Relaxed point defects in TiV2C2 (Immm)

Each is one defect in a periodic cell, named by the atoms that it adds and removes. Nearby atoms may have rearranged, and its site needn't be the most stable one. Unless it was free, the lattice is the bulk crystal's, which may come from another functional.

One C vacancy (C31Ti16V32), relaxed in r2SCAN:
79
Lattice="5.9924 0 -8.0156 5.9924 0 8.0156 -5.9924 -9.2009 0" pbc="T T T"
V 1.554 -7.538 -6.012
C 2.999 -6.121 -6.012
Ti 1.542 -4.589 -6.012
C 2.998 -3.085 -6.012
V 4.484 -1.74 -6.012
Ti 0 -9.184 -4.016
Ti 2.995 -9.194 -4.012
C -1.495 -7.666 -4.017
C 1.495 -7.666 -4.017
V 0 -6.313 -4.031
V 2.986 -6.335 -4.02
V 2.996 -2.863 -4.008
V 5.992 -2.853 -4.008
C 4.494 -1.518 -4.007
C 7.491 -1.518 -4.007
V -1.494 -7.451 -2.013
V 1.494 -7.451 -2.013
V 4.498 -7.451 -1.995
C 0 -6.118 -2.041
C 2.996 -6.12 -2.004
C 5.992 -6.118 -1.967
Ti 1.505 -4.592 -1.999
Ti 4.487 -4.592 -2.009
C 0 -3.074 -2.003
C 2.996 -3.07 -2.004
C 5.992 -3.074 -2.004
V 1.497 -1.734 -2.006
V 4.496 -1.734 -2.002
V 7.489 -1.734 -2.002
Ti -2.997 -9.194 0.004
Ti 2.997 -9.194 0.004
Ti 5.992 -9.184 0.008
C -4.497 -7.666 0.009
C -1.496 -7.676 -0.005
C 1.496 -7.676 -0.005
C 4.497 -7.666 0.009
V -3.006 -6.335 0.013
V 0 -6.337 -0.013
V 3.006 -6.335 0.013
V 5.992 -6.313 0.023
V 0 -2.853 0.001
V 2.996 -2.863 0
V 5.992 -2.892 0.001
V 8.989 -2.863 0
C 1.499 -1.518 0
C 4.497 -1.527 0.002
C 7.488 -1.527 0.002
C 10.486 -1.518 0
Ti 5.992 -0.006 0
V -1.495 -7.458 2.004
V 1.495 -7.458 2.004
V 4.439 -7.538 2.004
C 0 -6.127 2.004
C 2.993 -6.121 2.004
Ti -1.492 -4.6 2.004
Ti 1.492 -4.6 2.004
Ti 4.45 -4.589 2.004
C 0 -3.07 2.004
C 2.994 -3.085 2.004
C 5.992 -3.124 2.004
V 4.511 -1.751 2.004
V 7.474 -1.751 2.004
V 1.509 -1.74 2.004
Ti 2.997 -9.194 4.003
C -1.496 -7.676 4.012
C 1.496 -7.676 4.012
V 0 -6.337 4.021
V 3.006 -6.335 3.995
V 2.996 -2.863 4.007
V 5.992 -2.892 4.006
C 4.497 -1.527 4.006
C 7.488 -1.527 4.006
Ti 5.992 -0.006 4.008
V 1.494 -7.451 6.021
C 2.996 -6.12 6.012
Ti 1.505 -4.592 6.007
Ti 4.487 -4.592 6.017
C 2.996 -3.07 6.012
V 4.496 -1.734 6.01
